Relaxed structures from a DFT study of these cases:
- the reaction C6H9* + H2 → hexyne + H* at a full inhibitor layer of 3-hexyne (bound by hexyne → C6H9* + ½ H2; 2.7 per nm²) on bare Cu(111)
- H2 adsorbed on a full inhibitor layer of 3-hexyne (bound by hexyne → C6H9* + ½ H2; 2.7 per nm²) on bare Cu(111)

They can include metastable forms and reference structures, such as a clean host or a free molecule. Learned potentials proposed many of the starting structures, and made any amorphous part.

A slab (C24Cu108H36), relaxed in r2SCAN+rVV10 with the first 54 atoms held:
168
Lattice="13.0813 0 0 -6.5407 11.3288 0 0 0 27.5" pbc="T T F"
Cu 2.907 0 6
Cu 7.267 0 6
Cu 11.628 0 6
Cu 0.727 1.259 6
Cu 5.087 1.259 6
Cu 9.448 1.259 6
Cu -1.454 2.518 6
Cu 2.907 2.518 6
Cu 7.267 2.518 6
Cu 0.727 3.776 6
Cu 5.087 3.776 6
Cu 9.448 3.776 6
Cu -1.454 5.035 6
Cu 2.907 5.035 6
Cu 7.267 5.035 6
Cu -3.634 6.294 6
Cu 0.727 6.294 6
Cu 5.087 6.294 6
Cu -1.454 7.553 6
Cu 2.907 7.553 6
Cu 7.267 7.553 6
Cu -3.634 8.811 6
Cu 0.727 8.811 6
Cu 5.087 8.811 6
Cu -5.814 10.07 6
Cu -1.453 10.07 6
Cu 2.907 10.07 6
Cu 1.454 0 8.055
Cu 5.814 0 8.055
Cu 10.174 0 8.055
Cu -0.727 1.259 8.055
Cu 3.634 1.259 8.055
Cu 7.994 1.259 8.055
Cu 1.454 2.518 8.055
Cu 5.814 2.518 8.055
Cu 10.174 2.518 8.055
Cu -0.727 3.776 8.055
Cu 3.634 3.776 8.055
Cu 7.994 3.776 8.055
Cu -2.907 5.035 8.055
Cu 1.454 5.035 8.055
Cu 5.814 5.035 8.055
Cu -0.727 6.294 8.055
Cu 3.634 6.294 8.055
Cu 7.994 6.294 8.055
Cu -2.907 7.553 8.055
Cu 1.454 7.553 8.055
Cu 5.814 7.553 8.055
Cu -5.087 8.811 8.055
Cu -0.727 8.811 8.055
Cu 3.634 8.811 8.055
Cu -2.907 10.07 8.055
Cu 1.454 10.07 8.055
Cu 5.814 10.07 8.055
Cu 2.155 1.222 10.132
Cu 6.524 1.242 10.134
Cu 10.892 1.232 10.122
Cu 0 2.512 10.099
Cu 4.367 2.494 10.091
Cu 8.736 2.484 10.11
Cu -2.167 3.765 10.116
Cu 2.165 3.751 10.073
Cu 6.54 3.791 10.092
Cu -0.009 5.022 10.135
Cu 4.322 5.035 10.122
Cu 8.693 5.03 10.089
Cu -2.181 6.262 10.088
Cu 2.166 6.278 10.078
Cu 6.514 6.294 10.097
Cu 0.007 7.527 10.097
Cu 4.369 7.54 10.119
Cu 8.711 7.542 10.081
Cu -2.173 8.812 10.07
Cu 2.182 8.816 10.064
Cu 6.532 8.778 10.12
Cu -4.346 10.071 10.088
Cu -0.013 10.086 10.106
Cu -2.168 11.325 10.1
Cu 6.521 11.307 10.084
Cu 8.695 0.013 10.163
Cu 4.384 10.055 10.158
Cu 2.901 2.497 12.084
Cu -1.451 2.57 12.125
Cu 7.269 2.563 12.084
Cu 5.063 3.77 12.091
Cu 9.416 3.815 12.071
Cu -3.597 6.281 12.106
Cu -1.453 7.551 12.068
Cu 2.884 7.563 12.074
Cu -3.617 8.773 12.093
Cu 0.745 8.818 12.07
Cu -5.749 10.041 12.066
Cu 2.896 10.04 12.106
Cu 0.701 1.196 12.171
Cu 5.07 1.35 12.23
Cu 0.747 3.685 12.166
Cu 2.822 5.009 12.169
Cu -1.462 5.058 12.249
Cu 7.229 5.076 12.185
Cu 4.973 6.205 12.215
Cu 0.742 6.395 12.197
Cu 7.383 7.539 12.177
Cu -1.488 9.965 12.163
Cu 5.123 11.216 12.236
Cu -3.594 11.314 12.19
Cu 7.257 0.002 12.274
Cu 9.465 1.247 12.276
Cu 5.1 8.767 12.252
C 5.691 0.019 13.692
C -0.689 1.349 13.689
C 11.047 1.327 13.737
C 0.055 4.954 13.701
C 1.403 5.03 13.666
C 6.582 6.362 13.667
C 5.647 7.36 13.708
C -2.202 11.261 13.668
C 9.816 1.326 14.379
C -1.167 4.989 14.356
C 5.212 8.476 14.401
C 0.339 11.193 14.387
H 9.535 3.459 14.509
H -1.602 4.028 14.609
H 4.146 8.592 14.579
H 0.228 9.058 14.649
H 7.377 0.769 14.711
H 9.492 0.366 14.773
H 0.828 2.334 14.802
H 3.216 4.74 14.793
H 7.953 5.137 14.783
H -1.254 7.105 14.755
H 2.535 7.182 14.832
H 3.208 2.059 14.945
H 5.682 4.055 14.931
H 7.153 9.271 14.874
H -3.962 10.925 14.862
H 0.804 0.612 15.016
C 0.151 1.487 14.954
H 8.125 2.539 15.001
C 9.218 2.548 15.025
C 2.186 5.058 14.971
C 7.052 5.727 14.969
C -2.933 11.264 15.004
H -2.742 6.239 15.136
H 1.775 9.755 15.127
C 0.695 9.928 15.118
C -1.652 6.17 15.155
C 6.132 9.291 15.264
H 5.799 10.328 15.309
C 3.629 1.323 15.636
C 5.99 4.849 15.62
C 2.172 6.46 15.57
H 1.739 4.344 15.674
H 7.336 6.538 15.653
H -2.444 10.539 15.666
H 1.158 6.757 15.848
H 4.654 1.629 15.859
H 5.106 5.437 15.875
H 9.527 2.621 16.078
H -1.336 6.079 16.203
H 0.357 9.979 16.162
C -0.614 1.665 16.259
H -1.175 2.6 16.265
H 6.15 8.903 16.291
H 11.76 0.851 16.432
H 6.371 4.386 16.534
H 2.808 6.518 16.456
H 3.051 1.345 16.563
H 0.084 1.689 17.099

A slab (C24Cu108H38), relaxed in r2SCAN+rVV10 with the first 54 atoms held:
170
Lattice="13.0813 0 0 -6.5407 11.3288 0 0 0 27.5" pbc="T T F"
Cu 2.907 0 6
Cu 7.267 0 6
Cu 11.628 0 6
Cu 0.727 1.259 6
Cu 5.087 1.259 6
Cu 9.448 1.259 6
Cu -1.454 2.518 6
Cu 2.907 2.518 6
Cu 7.267 2.518 6
Cu 0.727 3.776 6
Cu 5.087 3.776 6
Cu 9.448 3.776 6
Cu -1.454 5.035 6
Cu 2.907 5.035 6
Cu 7.267 5.035 6
Cu -3.634 6.294 6
Cu 0.727 6.294 6
Cu 5.087 6.294 6
Cu -1.454 7.553 6
Cu 2.907 7.553 6
Cu 7.267 7.553 6
Cu -3.634 8.811 6
Cu 0.727 8.811 6
Cu 5.087 8.811 6
Cu -5.814 10.07 6
Cu -1.453 10.07 6
Cu 2.907 10.07 6
Cu 1.454 0 8.055
Cu 5.814 0 8.055
Cu 10.174 0 8.055
Cu -0.727 1.259 8.055
Cu 3.634 1.259 8.055
Cu 7.994 1.259 8.055
Cu 1.454 2.518 8.055
Cu 5.814 2.518 8.055
Cu 10.174 2.518 8.055
Cu -0.727 3.776 8.055
Cu 3.634 3.776 8.055
Cu 7.994 3.776 8.055
Cu -2.907 5.035 8.055
Cu 1.454 5.035 8.055
Cu 5.814 5.035 8.055
Cu -0.727 6.294 8.055
Cu 3.634 6.294 8.055
Cu 7.994 6.294 8.055
Cu -2.907 7.553 8.055
Cu 1.454 7.553 8.055
Cu 5.814 7.553 8.055
Cu -5.087 8.811 8.055
Cu -0.727 8.811 8.055
Cu 3.634 8.811 8.055
Cu -2.907 10.07 8.055
Cu 1.454 10.07 8.055
Cu 5.814 10.07 8.055
Cu 2.155 1.222 10.133
Cu 6.526 1.243 10.132
Cu 10.891 1.232 10.121
Cu 0 2.51 10.097
Cu 4.368 2.495 10.088
Cu 8.737 2.485 10.109
Cu -2.167 3.764 10.115
Cu 2.167 3.75 10.071
Cu 6.542 3.792 10.093
Cu -0.009 5.022 10.134
Cu 4.323 5.036 10.12
Cu 8.694 5.031 10.09
Cu -2.18 6.262 10.089
Cu 2.165 6.276 10.077
Cu 6.515 6.295 10.098
Cu 0.006 7.526 10.098
Cu 4.367 7.539 10.116
Cu 8.711 7.543 10.082
Cu -2.173 8.814 10.074
Cu 2.18 8.816 10.064
Cu 6.531 8.778 10.121
Cu -4.345 10.071 10.09
Cu -0.014 10.086 10.108
Cu -2.168 11.324 10.102
Cu 6.521 11.306 10.084
Cu 8.694 0.013 10.163
Cu 4.383 10.055 10.156
Cu 2.906 2.496 12.082
Cu -1.45 2.566 12.124
Cu 7.271 2.565 12.084
Cu 5.066 3.771 12.09
Cu 9.418 3.815 12.072
Cu -3.595 6.281 12.108
Cu -1.453 7.55 12.072
Cu 2.88 7.56 12.07
Cu -3.617 8.774 12.096
Cu 0.742 8.816 12.071
Cu -5.749 10.041 12.068
Cu 2.893 10.038 12.104
Cu 0.701 1.194 12.172
Cu 5.075 1.351 12.219
Cu 0.753 3.68 12.157
Cu 2.825 5.011 12.168
Cu -1.461 5.052 12.248
Cu 7.231 5.08 12.187
Cu 4.977 6.205 12.212
Cu 0.739 6.393 12.202
Cu 7.383 7.542 12.18
Cu 5.092 8.766 12.247
Cu -1.49 9.967 12.174
Cu 5.121 11.215 12.234
Cu -3.593 11.315 12.195
Cu 7.258 -0.001 12.275
Cu 9.463 1.246 12.275
C 5.694 0.014 13.69
C -0.693 1.341 13.691
C 11.043 1.324 13.736
C 0.062 4.933 13.693
C 1.41 5.024 13.663
C 6.577 6.376 13.674
C 5.638 7.366 13.712
C -2.201 11.301 13.673
C 9.811 1.325 14.378
C -1.158 4.93 14.352
C 5.159 8.475 14.389
C 0.34 11.188 14.388
H 9.534 3.457 14.515
H -1.567 3.953 14.589
H 4.088 8.547 14.558
H 0.218 9.053 14.644
H 7.373 0.764 14.721
H 9.485 0.363 14.768
H 3.206 2.158 14.837
H 0.842 2.3 14.803
H 3.221 4.752 14.798
H 7.951 5.152 14.785
H -1.331 7.037 14.773
H 7.045 9.402 14.842
H 5.684 4.055 14.906
H 2.492 7.181 14.859
H -3.945 11.014 14.904
C 3.622 0.043 15.014
H 0.774 0.58 15.03
C 0.145 1.471 14.958
H 8.125 2.538 15.009
C 9.218 2.545 15.03
C 2.185 5.05 14.973
C 7.045 5.734 14.973
H -3.776 8.36 15.023
H 1.77 9.741 15.123
C 0.691 9.919 15.115
H -2.761 6.093 15.191
C -1.67 6.079 15.175
C 6.034 9.337 15.252
H 5.625 10.344 15.324
C 3.636 1.464 15.565
C 5.986 4.841 15.608
C 2.141 6.445 15.587
H 1.745 4.32 15.665
H 7.317 6.54 15.666
H -2.416 10.693 15.714
H 4.66 1.79 15.764
H -3.795 8.411 15.768
H 5.098 5.42 15.868
H 1.121 6.72 15.864
H 9.53 2.614 16.081
H -1.317 5.995 16.212
H 0.354 9.969 16.159
C -0.617 1.677 16.261
H -1.159 2.624 16.26
H 6.107 8.93 16.27
H 11.741 0.879 16.442
H 3.062 1.533 16.493
H 6.367 4.368 16.516
H 2.774 6.505 16.476
H 0.082 1.695 17.101

A slab (C24Cu108H38), relaxed in r2SCAN+rVV10 with the first 54 atoms held:
170
Lattice="13.0813 0 0 -6.5407 11.3288 0 0 0 27.5" pbc="T T F"
Cu 2.907 0 6
Cu 7.267 0 6
Cu 11.628 0 6
Cu 0.727 1.259 6
Cu 5.087 1.259 6
Cu 9.448 1.259 6
Cu -1.454 2.518 6
Cu 2.907 2.518 6
Cu 7.267 2.518 6
Cu 0.727 3.776 6
Cu 5.087 3.776 6
Cu 9.448 3.776 6
Cu -1.454 5.035 6
Cu 2.907 5.035 6
Cu 7.267 5.035 6
Cu -3.634 6.294 6
Cu 0.727 6.294 6
Cu 5.087 6.294 6
Cu -1.454 7.553 6
Cu 2.907 7.553 6
Cu 7.267 7.553 6
Cu -3.634 8.811 6
Cu 0.727 8.811 6
Cu 5.087 8.811 6
Cu -5.814 10.07 6
Cu -1.453 10.07 6
Cu 2.907 10.07 6
Cu 1.454 0 8.055
Cu 5.814 0 8.055
Cu 10.174 0 8.055
Cu -0.727 1.259 8.055
Cu 3.634 1.259 8.055
Cu 7.994 1.259 8.055
Cu 1.454 2.518 8.055
Cu 5.814 2.518 8.055
Cu 10.174 2.518 8.055
Cu -0.727 3.776 8.055
Cu 3.634 3.776 8.055
Cu 7.994 3.776 8.055
Cu -2.907 5.035 8.055
Cu 1.454 5.035 8.055
Cu 5.814 5.035 8.055
Cu -0.727 6.294 8.055
Cu 3.634 6.294 8.055
Cu 7.994 6.294 8.055
Cu -2.907 7.553 8.055
Cu 1.454 7.553 8.055
Cu 5.814 7.553 8.055
Cu -5.087 8.811 8.055
Cu -0.727 8.811 8.055
Cu 3.634 8.811 8.055
Cu -2.907 10.07 8.055
Cu 1.454 10.07 8.055
Cu 5.814 10.07 8.055
Cu 2.157 1.222 10.132
Cu 6.525 1.241 10.13
Cu 10.894 1.234 10.121
Cu 0.003 2.512 10.098
Cu 4.368 2.494 10.086
Cu 8.739 2.485 10.108
Cu -2.165 3.766 10.116
Cu 2.168 3.751 10.071
Cu 6.542 3.79 10.089
Cu -0.008 5.022 10.137
Cu 4.325 5.037 10.116
Cu 8.694 5.03 10.089
Cu -2.18 6.261 10.09
Cu 2.165 6.278 10.077
Cu 6.517 6.298 10.1
Cu 0.005 7.526 10.099
Cu 4.366 7.539 10.112
Cu 8.704 7.539 10.093
Cu -2.175 8.811 10.073
Cu 2.179 8.818 10.062
Cu 6.53 8.775 10.128
Cu -4.345 10.07 10.089
Cu -0.014 10.085 10.108
Cu -2.167 11.323 10.101
Cu 6.523 11.305 10.084
Cu 8.696 0.014 10.165
Cu 4.384 10.056 10.157
Cu 2.907 2.495 12.082
Cu -1.444 2.575 12.124
Cu 7.272 2.561 12.079
Cu 5.064 3.766 12.081
Cu 9.419 3.817 12.073
Cu -3.598 6.278 12.11
Cu -1.453 7.547 12.072
Cu 2.881 7.566 12.062
Cu -3.624 8.767 12.098
Cu 0.741 8.817 12.072
Cu -5.75 10.038 12.069
Cu 2.899 10.038 12.106
Cu 0.704 1.196 12.172
Cu 5.075 1.348 12.22
Cu 0.762 3.687 12.162
Cu 2.838 5.016 12.164
Cu 7.237 5.076 12.175
Cu 4.994 6.209 12.195
Cu 0.746 6.393 12.205
Cu 7.364 7.536 12.215
Cu 5.092 8.765 12.249
Cu -1.492 9.961 12.172
Cu 5.123 11.225 12.227
Cu -3.593 11.312 12.193
Cu 7.26 -0.001 12.274
Cu 9.467 1.249 12.278
Cu -1.453 5.055 12.256
C 5.697 0.012 13.69
C 11.049 1.345 13.733
C -0.687 1.352 13.69
C 0.087 4.935 13.712
C 1.433 5.033 13.668
C 6.504 6.297 13.707
C -2.198 11.282 13.67
C 5.703 7.38 13.757
C 9.819 1.344 14.38
C -1.139 4.942 14.358
C 5.114 8.472 14.368
C 0.344 11.194 14.386
H 9.507 3.478 14.494
H 4.043 8.419 14.546
H -1.558 3.968 14.592
H 7.375 0.774 14.712
H 0.242 9.059 14.651
H 9.5 0.384 14.781
H 0.851 2.31 14.798
H 6.529 4.486 14.825
H 3.289 4.873 14.763
H -1.307 7.051 14.779
H 6.903 9.567 14.839
H 3.205 2.119 14.866
H 2.342 7.232 14.919
H -3.948 10.98 14.888
C 3.62 0.002 15.009
H 0.778 0.591 15.033
C 0.151 1.484 14.957
H 8.129 2.537 15.033
C 9.221 2.565 15.027
C 2.232 5.078 14.965
H 7.972 5.449 14.991
C 6.878 5.516 14.961
H -4.037 8.232 14.993
H 1.793 9.762 15.112
C 0.712 9.931 15.114
H 5.398 10.447 15.145
H -2.744 6.114 15.18
C -1.653 6.094 15.177
C 5.874 9.468 15.194
C 3.637 1.414 15.584
H 1.871 4.289 15.637
C 2.085 6.442 15.631
H -4.069 8.28 15.738
H -2.423 10.637 15.698
H 4.662 1.737 15.783
H 1.055 6.615 15.948
H 9.557 2.654 16.07
H -1.315 6.01 16.219
H 5.259 6.182 16.243
H 5.9 9.159 16.247
H 0.386 9.983 16.162
C -0.608 1.698 16.261
H -1.153 2.643 16.254
C 6.346 6.082 16.27
H 11.753 0.899 16.451
H 3.067 1.47 16.514
H 2.737 6.529 16.502
H 6.769 7.065 16.473
H 0.094 1.725 17.098
H 6.607 5.422 17.1

A slab (C24Cu108H36), relaxed in r2SCAN+rVV10 with the first 54 atoms held:
168
Lattice="13.0813 0 0 -6.5407 11.3288 0 0 0 27.5" pbc="T T F"
Cu 2.907 0 6
Cu 7.267 0 6
Cu 11.628 0 6
Cu 0.727 1.259 6
Cu 5.087 1.259 6
Cu 9.448 1.259 6
Cu -1.454 2.518 6
Cu 2.907 2.518 6
Cu 7.267 2.518 6
Cu 0.727 3.776 6
Cu 5.087 3.776 6
Cu 9.448 3.776 6
Cu -1.454 5.035 6
Cu 2.907 5.035 6
Cu 7.267 5.035 6
Cu -3.634 6.294 6
Cu 0.727 6.294 6
Cu 5.087 6.294 6
Cu -1.454 7.553 6
Cu 2.907 7.553 6
Cu 7.267 7.553 6
Cu -3.634 8.811 6
Cu 0.727 8.811 6
Cu 5.087 8.811 6
Cu -5.814 10.07 6
Cu -1.453 10.07 6
Cu 2.907 10.07 6
Cu 1.454 0 8.055
Cu 5.814 0 8.055
Cu 10.174 0 8.055
Cu -0.727 1.259 8.055
Cu 3.634 1.259 8.055
Cu 7.994 1.259 8.055
Cu 1.454 2.518 8.055
Cu 5.814 2.518 8.055
Cu 10.174 2.518 8.055
Cu -0.727 3.776 8.055
Cu 3.634 3.776 8.055
Cu 7.994 3.776 8.055
Cu -2.907 5.035 8.055
Cu 1.454 5.035 8.055
Cu 5.814 5.035 8.055
Cu -0.727 6.294 8.055
Cu 3.634 6.294 8.055
Cu 7.994 6.294 8.055
Cu -2.907 7.553 8.055
Cu 1.454 7.553 8.055
Cu 5.814 7.553 8.055
Cu -5.087 8.811 8.055
Cu -0.727 8.811 8.055
Cu 3.634 8.811 8.055
Cu -2.907 10.07 8.055
Cu 1.454 10.07 8.055
Cu 5.814 10.07 8.055
Cu 2.155 1.222 10.132
Cu 6.523 1.242 10.133
Cu 10.892 1.232 10.122
Cu 0 2.511 10.098
Cu 4.366 2.494 10.092
Cu 8.735 2.485 10.109
Cu -2.167 3.765 10.116
Cu 2.165 3.751 10.072
Cu 6.54 3.791 10.093
Cu -0.01 5.022 10.136
Cu 4.322 5.035 10.122
Cu 8.692 5.03 10.089
Cu -2.181 6.262 10.088
Cu 2.166 6.277 10.078
Cu 6.514 6.294 10.098
Cu 0.007 7.527 10.097
Cu 4.369 7.54 10.119
Cu 8.711 7.542 10.081
Cu -2.173 8.812 10.07
Cu 2.182 8.815 10.064
Cu 6.533 8.777 10.119
Cu -4.345 10.07 10.088
Cu -0.013 10.085 10.106
Cu -2.168 11.325 10.099
Cu 6.521 11.306 10.085
Cu 8.694 0.013 10.163
Cu 4.384 10.055 10.159
Cu 2.901 2.496 12.084
Cu -1.452 2.571 12.126
Cu 7.269 2.562 12.083
Cu 5.064 3.77 12.092
Cu 9.416 3.815 12.07
Cu -3.596 6.28 12.107
Cu -1.453 7.551 12.068
Cu 2.885 7.562 12.074
Cu -3.617 8.773 12.093
Cu 0.745 8.819 12.07
Cu -5.749 10.042 12.065
Cu 2.896 10.039 12.105
Cu 0.7 1.197 12.173
Cu 5.07 1.35 12.23
Cu 0.747 3.684 12.163
Cu 2.823 5.008 12.169
Cu 7.229 5.075 12.186
Cu 4.973 6.206 12.217
Cu 0.741 6.396 12.2
Cu 7.385 7.539 12.176
Cu -1.488 9.965 12.163
Cu 5.123 11.216 12.241
Cu -3.594 11.314 12.188
Cu 7.257 0.001 12.275
Cu 9.465 1.247 12.272
Cu -1.462 5.056 12.253
Cu 5.103 8.766 12.252
C 5.688 0.024 13.693
C 11.041 1.324 13.732
C -0.694 1.351 13.691
C 0.061 4.964 13.694
C 1.41 5.024 13.665
C 6.584 6.359 13.668
C 5.652 7.361 13.707
C -2.205 11.257 13.667
C 9.809 1.334 14.374
C -1.159 4.992 14.358
C 5.232 8.481 14.403
C 0.335 11.199 14.387
H 9.55 3.469 14.518
H -1.579 4.028 14.626
H 4.168 8.612 14.582
H 7.373 0.777 14.709
H -1.258 7.11 14.74
H 0.219 9.066 14.657
H 9.471 0.375 14.76
H 0.795 2.364 14.814
H 3.204 4.699 14.813
H 7.962 5.151 14.792
H 2.604 7.157 14.817
H 3.193 2.053 14.945
H 5.7 4.042 14.918
H 7.187 9.239 14.878
H -3.966 10.918 14.858
H 0.813 0.641 15.017
C 0.139 1.5 14.958
H 8.125 2.561 14.987
C 9.218 2.557 15.024
C 2.182 5.049 14.977
C 7.052 5.729 14.973
C -2.938 11.26 15.002
H 1.771 9.76 15.127
C 0.691 9.936 15.122
H -2.732 6.234 15.155
C -1.641 6.175 15.155
C 6.164 9.285 15.262
H 5.854 10.329 15.294
C 3.621 1.318 15.634
C 5.995 4.837 15.612
C 2.203 6.459 15.557
H 1.707 4.358 15.686
H 7.319 6.542 15.661
H -2.449 10.535 15.665
H 1.194 6.792 15.81
H 4.645 1.629 15.853
H 5.103 5.415 15.862
H 9.516 2.616 16.08
H -1.304 6.096 16.198
H 0.358 9.992 16.167
C -0.634 1.651 16.262
H -1.215 2.574 16.274
H 6.167 8.907 16.294
H 11.756 0.822 16.425
H 6.374 4.375 16.528
H 2.824 6.508 16.454
H 3.046 1.338 16.563
H 0.061 1.683 17.105

A slab (C18Cu108H28), relaxed in r2SCAN+rVV10 with the first 54 atoms held:
154
Lattice="13.0813 0 0 -6.5407 11.3288 0 0 0 27.5" pbc="T T F"
Cu 2.907 0 6
Cu 7.267 0 6
Cu 11.628 0 6
Cu 0.727 1.259 6
Cu 5.087 1.259 6
Cu 9.448 1.259 6
Cu -1.454 2.518 6
Cu 2.907 2.518 6
Cu 7.267 2.518 6
Cu 0.727 3.776 6
Cu 5.087 3.776 6
Cu 9.448 3.776 6
Cu -1.454 5.035 6
Cu 2.907 5.035 6
Cu 7.267 5.035 6
Cu -3.634 6.294 6
Cu 0.727 6.294 6
Cu 5.087 6.294 6
Cu -1.454 7.553 6
Cu 2.907 7.553 6
Cu 7.267 7.553 6
Cu -3.634 8.811 6
Cu 0.727 8.811 6
Cu 5.087 8.811 6
Cu -5.814 10.07 6
Cu -1.453 10.07 6
Cu 2.907 10.07 6
Cu 1.454 0 8.055
Cu 5.814 0 8.055
Cu 10.174 0 8.055
Cu -0.727 1.259 8.055
Cu 3.634 1.259 8.055
Cu 7.994 1.259 8.055
Cu 1.454 2.518 8.055
Cu 5.814 2.518 8.055
Cu 10.174 2.518 8.055
Cu -0.727 3.776 8.055
Cu 3.634 3.776 8.055
Cu 7.994 3.776 8.055
Cu -2.907 5.035 8.055
Cu 1.454 5.035 8.055
Cu 5.814 5.035 8.055
Cu -0.727 6.294 8.055
Cu 3.634 6.294 8.055
Cu 7.994 6.294 8.055
Cu -2.907 7.553 8.055
Cu 1.454 7.553 8.055
Cu 5.814 7.553 8.055
Cu -5.087 8.811 8.055
Cu -0.727 8.811 8.055
Cu 3.634 8.811 8.055
Cu -2.907 10.07 8.055
Cu 1.454 10.07 8.055
Cu 5.814 10.07 8.055
Cu 2.167 1.226 10.129
Cu 10.9 1.246 10.138
Cu -0.01 2.508 10.078
Cu 4.363 2.489 10.093
Cu 8.738 2.483 10.107
Cu 2.168 3.754 10.07
Cu 6.533 3.788 10.087
Cu 10.888 3.755 10.122
Cu -0.012 5.027 10.086
Cu 4.344 5.04 10.091
Cu 8.691 5.034 10.084
Cu -2.199 6.282 10.068
Cu 2.167 6.279 10.08
Cu 6.52 6.285 10.131
Cu -0.009 7.537 10.085
Cu 4.36 7.546 10.12
Cu 8.697 7.543 10.098
Cu -2.169 8.802 10.089
Cu 2.179 8.813 10.073
Cu 6.525 8.781 10.126
Cu -4.343 10.066 10.085
Cu -0.002 10.075 10.122
Cu -2.158 11.316 10.096
Cu 6.528 11.313 10.088
Cu 8.703 0.019 10.168
Cu 6.534 1.253 10.153
Cu 4.383 10.063 10.156
Cu 0.704 1.257 12.147
Cu 2.867 2.54 12.103
Cu 7.28 2.552 12.114
Cu 0.728 3.808 12.101
Cu 5.042 3.777 12.08
Cu 9.438 3.819 12.126
Cu 2.846 5.009 12.121
Cu -1.451 5.066 12.118
Cu -3.581 6.299 12.115
Cu 0.711 6.276 12.147
Cu -1.438 7.509 12.119
Cu 2.845 7.511 12.092
Cu -3.617 8.776 12.106
Cu 0.734 8.756 12.096
Cu 2.886 10.013 12.103
Cu -5.747 10.052 12.064
Cu 5.057 1.361 12.222
Cu -1.427 2.632 12.18
Cu 7.238 5.084 12.245
Cu 4.974 6.206 12.203
Cu 7.371 7.546 12.215
Cu 5.075 8.765 12.244
Cu -1.487 9.947 12.171
Cu 5.137 11.219 12.234
Cu -3.593 11.327 12.176
Cu 9.499 1.225 12.28
Cu 0.715 11.312 12.267
H 8.001 3.756 13.052
C -2.197 11.258 13.648
C 5.694 0.061 13.683
C -0.653 1.381 13.672
C 6.516 6.363 13.712
C 5.628 7.394 13.709
C 11.097 1.199 13.76
C 9.884 1.253 14.416
C 5.087 8.473 14.387
C 0.334 11.245 14.387
H 4.011 8.477 14.552
H 9.445 0.297 14.685
H 7.385 0.828 14.676
H 1.018 2.233 14.682
H 5.863 3.816 14.71
H 0.148 9.128 14.744
H 9.905 3.366 14.83
H -3.987 10.987 14.812
C 0.227 1.512 14.911
H 6.944 9.426 14.898
H 3.346 2.073 15.035
H 7.861 5.298 15.012
C -2.94 11.252 14.977
H 0.737 0.556 15.06
H 8.336 2.61 15.1
C 6.853 5.717 15.053
H 1.742 9.778 15.131
C 9.415 2.457 15.187
C 0.67 9.996 15.154
C 5.914 9.373 15.26
H 5.501 10.382 15.284
C 5.855 4.63 15.443
H 4.838 5.027 15.478
H -2.507 10.459 15.6
C 3.707 1.269 15.685
H 6.853 6.502 15.818
H 4.746 1.492 15.936
H -0.976 2.896 16.062
C -0.494 1.925 16.185
H 0.378 10.109 16.206
H 9.649 2.332 16.251
H 5.933 8.996 16.291
H 6.101 4.214 16.423
H 11.823 1.198 16.469
H 3.119 1.276 16.605
H 0.22 2.003 17.007
